Relaxed structures from a DFT study of these cases:
- an N vacancy with added H near the interface of pseudomorphic Al0.25Ga0.75N on GaN(0001)
- an N vacancy near the interface of pseudomorphic Al0.25Ga0.75N on GaN(0001)

They can include metastable forms and reference structures, such as a clean host or a free molecule. Learned potentials proposed many of the starting structures, and made any amorphous part.

A periodic cell (Al20Ga140HN159, charge -1, net moment 1 μB), relaxed in HSE06:
320
Lattice="12.7344 0 0 0 11.0283 0 0 0 25.7721" pbc="T T T"
N 3.174 1.834 0.661
N 6.355 1.836 0.708
N 9.539 1.833 0.659
N 12.724 1.834 0.705
N 1.579 4.59 0.705
N 4.766 4.59 0.707
N 7.943 4.59 0.706
N 11.133 4.59 0.704
N 3.174 7.349 0.707
N 6.355 7.347 0.665
N 9.539 7.35 0.705
N 12.725 7.348 0.659
N 1.584 10.102 0.706
N 4.762 10.104 0.709
N 7.949 10.103 0.707
N 11.13 10.101 0.704
Ga 1.588 0.916 1.332
Ga 4.758 0.917 1.337
Ga 7.951 0.917 1.333
Ga 11.126 0.915 1.329
Ga 3.172 3.666 1.335
Ga 6.353 3.672 1.35
Ga 9.537 3.665 1.329
Ga 12.723 3.671 1.343
Ga 1.576 6.431 1.334
Ga 4.767 6.43 1.339
Ga 7.942 6.431 1.334
Ga 11.137 6.433 1.331
Ga 6.355 9.179 1.336
Ga 9.539 9.185 1.346
Ga 12.724 9.178 1.333
Ga 3.173 9.183 1.35
N 1.582 0.91 3.284
N 4.754 0.913 3.292
N 7.941 0.912 3.287
N 11.121 0.908 3.28
N 3.165 3.666 3.287
N 6.344 3.669 3.3
N 9.527 3.665 3.281
N 12.715 3.667 3.291
N 1.574 6.426 3.286
N 4.758 6.424 3.295
N 7.938 6.427 3.288
N 11.129 6.431 3.283
N 3.168 9.178 3.3
N 6.349 9.18 3.291
N 9.533 9.182 3.294
N 12.72 9.178 3.287
Ga 3.166 1.835 3.942
Ga 6.348 1.829 3.933
Ga 9.533 1.829 3.928
Ga 12.718 1.823 3.917
Ga 1.575 4.588 3.931
Ga 4.749 4.586 3.944
Ga 7.938 4.588 3.93
Ga 11.118 4.59 3.917
Ga 3.163 7.339 3.943
Ga 6.347 7.343 3.938
Ga 9.533 7.343 3.93
Ga 12.721 7.342 3.939
Ga 1.575 10.101 3.932
Ga 4.758 10.102 3.935
Ga 7.941 10.101 3.931
Ga 11.128 10.098 3.928
N 3.161 1.838 5.894
N 6.345 1.828 5.885
N 9.528 1.826 5.876
N 12.713 1.811 5.859
N 1.561 4.581 5.875
N 4.738 4.582 5.899
N 7.927 4.586 5.881
N 11.104 4.592 5.859
N 3.155 7.334 5.896
N 6.342 7.341 5.889
N 9.527 7.342 5.881
N 12.72 7.337 5.89
N 1.573 10.097 5.882
N 4.754 10.1 5.888
N 7.938 10.099 5.883
N 11.124 10.091 5.878
Ga 1.572 0.908 6.523
Ga 4.751 0.913 6.532
Ga 7.937 0.909 6.524
Ga 11.121 0.904 6.514
Ga 6.335 3.667 6.531
Ga 9.523 3.667 6.515
Ga 12.694 3.656 6.489
Ga 4.749 6.42 6.539
Ga 7.936 6.423 6.527
Ga 11.122 6.423 6.522
Ga 3.161 9.175 6.532
Ga 6.346 9.181 6.529
Ga 9.531 9.178 6.525
Ga 12.718 9.176 6.529
Ga 3.134 3.676 6.569
Ga 1.566 6.4 6.562
N 12.634 3.621 8.398
N 1.576 0.907 8.471
N 4.753 0.913 8.481
N 7.935 0.907 8.475
N 11.108 0.89 8.46
N 3.109 3.685 8.528
N 6.33 3.667 8.483
N 9.504 3.663 8.462
N 1.564 6.382 8.516
N 4.752 6.421 8.489
N 7.937 6.423 8.479
N 11.122 6.427 8.47
N 3.164 9.176 8.483
N 6.349 9.179 8.48
N 9.53 9.176 8.478
N 12.719 9.178 8.479
Ga 3.159 1.842 9.133
Ga 6.346 1.829 9.121
Ga 9.531 1.828 9.104
Ga 12.702 1.812 9.093
Ga 4.727 4.58 9.137
Ga 7.928 4.585 9.117
Ga 11.102 4.581 9.095
Ga 3.15 7.329 9.132
Ga 6.343 7.339 9.123
Ga 9.534 7.338 9.119
Ga 12.725 7.334 9.129
Ga 1.575 10.103 9.122
Ga 4.757 10.101 9.12
Ga 7.941 10.099 9.118
Ga 11.126 10.094 9.117
Ga 1.423 4.515 9.296
N 12.719 1.801 11.041
N 11.117 4.599 11.044
N 3.221 1.795 11.08
N 6.38 1.83 11.078
N 9.543 1.837 11.057
N 4.809 4.582 11.083
N 7.969 4.592 11.072
N 6.364 7.339 11.076
N 9.546 7.347 11.074
N 3.203 7.401 11.078
N 12.713 7.404 11.078
N 1.591 10.121 11.078
N 4.799 10.106 11.074
N 7.955 10.103 11.075
N 11.125 10.12 11.071
Ga 0.153 3.749 11.46
Ga 1.593 0.942 11.7
Ga 4.8 0.902 11.722
Ga 7.968 0.915 11.708
Ga 11.138 0.935 11.698
Ga 6.389 3.672 11.704
Ga 9.568 3.673 11.698
Ga 4.758 6.421 11.718
Ga 7.958 6.427 11.707
Ga 11.156 6.426 11.696
Ga 3.193 9.219 11.704
Ga 6.371 9.172 11.712
Ga 9.551 9.185 11.698
Ga 12.723 9.224 11.715
Ga 3.23 3.628 11.778
H 2.332 5.028 11.818
Ga 1.589 6.513 11.756
N 0.075 3.721 13.518
N 1.645 0.947 13.669
N 4.774 0.931 13.687
N 8.007 0.94 13.674
N 11.131 0.96 13.665
N 9.582 3.649 13.664
N 6.4 3.68 13.657
N 1.565 6.519 13.746
N 4.814 6.454 13.685
N 7.942 6.454 13.674
N 11.186 6.468 13.665
N 0.003 9.183 13.68
N 3.199 9.211 13.658
N 6.382 9.154 13.678
N 9.563 9.2 13.651
N 3.25 3.612 13.763
Ga 0.032 1.891 14.224
Ga 1.637 4.621 14.249
Ga 11.205 4.598 14.222
Al 3.21 1.823 14.3
Ga 6.387 1.846 14.292
Al 9.57 1.851 14.264
Ga 4.814 4.598 14.309
Ga 7.99 4.598 14.284
Ga 3.201 7.378 14.305
Al 6.379 7.352 14.273
Ga 9.565 7.358 14.28
Al 12.733 7.383 14.291
Ga 1.602 10.124 14.286
Ga 4.793 10.11 14.295
Ga 7.973 10.113 14.285
Ga 11.15 10.135 14.283
N 3.2 1.828 16.195
N 9.563 1.847 16.164
N 0.016 1.895 16.209
N 1.579 4.588 16.232
N 7.949 4.584 16.246
N 11.2 4.582 16.208
N -0.001 7.37 16.187
N 6.382 7.357 16.174
N 9.561 7.394 16.243
N 1.631 10.1 16.25
N 8 10.098 16.247
N 11.12 10.107 16.245
N 6.383 1.879 16.253
N 4.833 4.589 16.268
N 3.204 7.401 16.265
N 4.761 10.095 16.256
Ga 1.602 0.933 16.838
Ga 7.983 0.93 16.843
Ga 11.155 0.942 16.826
Al 0.021 3.689 16.823
Ga 3.198 3.674 16.831
Al 6.389 3.682 16.848
Ga 9.578 3.679 16.826
Ga 1.594 6.446 16.83
Ga 7.966 6.443 16.843
Ga 11.158 6.437 16.834
Ga 0.006 9.196 16.848
Al 3.194 9.201 16.849
Ga 6.381 9.185 16.848
Al 9.563 9.198 16.838
Ga 4.786 0.925 16.855
Ga 4.798 6.446 16.855
N 0.009 3.682 18.724
N 6.38 3.679 18.742
N 3.19 9.199 18.743
N 9.559 9.195 18.734
N 1.627 0.944 18.802
N 4.754 0.941 18.814
N 8.002 0.942 18.805
N 11.121 0.947 18.793
N 3.192 3.643 18.8
N 9.564 3.645 18.794
N 1.566 6.457 18.8
N 4.817 6.458 18.814
N 7.934 6.456 18.805
N 11.18 6.453 18.799
N 0.005 9.161 18.808
N 6.376 9.156 18.809
Al 3.189 1.843 19.399
Ga 6.378 1.849 19.408
Al 9.562 1.844 19.397
Ga 0.007 1.854 19.401
Ga 1.594 4.597 19.396
Ga 4.79 4.594 19.402
Ga 7.966 4.595 19.402
Ga 11.159 4.595 19.4
Al 0.006 7.356 19.397
Ga 3.188 7.364 19.403
Al 6.376 7.356 19.408
Ga 9.559 7.363 19.401
Ga 1.603 10.113 19.406
Ga 4.777 10.108 19.41
Ga 7.974 10.109 19.405
Ga 11.142 10.115 19.4
N 3.185 1.839 21.293
N 9.554 1.841 21.291
N 0.001 7.354 21.291
N 6.37 7.354 21.299
N 0.002 1.878 21.362
N 6.37 1.877 21.368
N 1.561 4.578 21.36
N 4.81 4.577 21.365
N 7.931 4.578 21.364
N 11.178 4.578 21.361
N 3.185 7.391 21.365
N 9.553 7.391 21.363
N 1.625 10.094 21.366
N 4.745 10.091 21.369
N 7.993 10.092 21.366
N 11.111 10.094 21.362
Ga 1.6 0.926 21.965
Ga 4.769 0.925 21.966
Ga 7.969 0.925 21.966
Ga 11.137 0.926 21.964
Al 0.002 3.678 21.965
Ga 3.184 3.669 21.964
Al 6.369 3.678 21.967
Ga 9.553 3.669 21.965
Ga 1.585 6.439 21.963
Ga 4.783 6.438 21.966
Ga 7.954 6.438 21.967
Ga 11.152 6.439 21.963
Ga 0 9.183 21.963
Al 3.184 9.191 21.969
Ga 6.369 9.183 21.969
Al 9.552 9.192 21.966
N 1.622 0.937 23.923
N 4.737 0.937 23.924
N 7.989 0.937 23.924
N 11.104 0.937 23.922
N 3.179 3.635 23.922
N 9.546 3.635 23.922
N 6.362 3.675 23.861
N 12.73 3.675 23.86
N 1.553 6.451 23.922
N 4.805 6.451 23.924
N 7.92 6.452 23.924
N 11.172 6.452 23.921
N 6.363 9.149 23.927
N 12.73 9.149 23.921
N 3.179 9.188 23.863
N 9.546 9.189 23.86
Al 3.179 1.837 24.535
Ga 6.362 1.842 24.527
Al 9.545 1.836 24.534
Ga 12.73 1.841 24.525
Ga 1.583 4.591 24.525
Ga 4.774 4.591 24.527
Ga 7.949 4.591 24.526
Ga 11.142 4.591 24.525
Al 6.361 7.35 24.538
Ga 3.179 7.355 24.527
Ga 9.546 7.355 24.526
Al 12.73 7.35 24.534
Ga 1.591 10.104 24.526
Ga 4.766 10.105 24.529
Ga 7.958 10.105 24.527
Ga 11.134 10.104 24.525
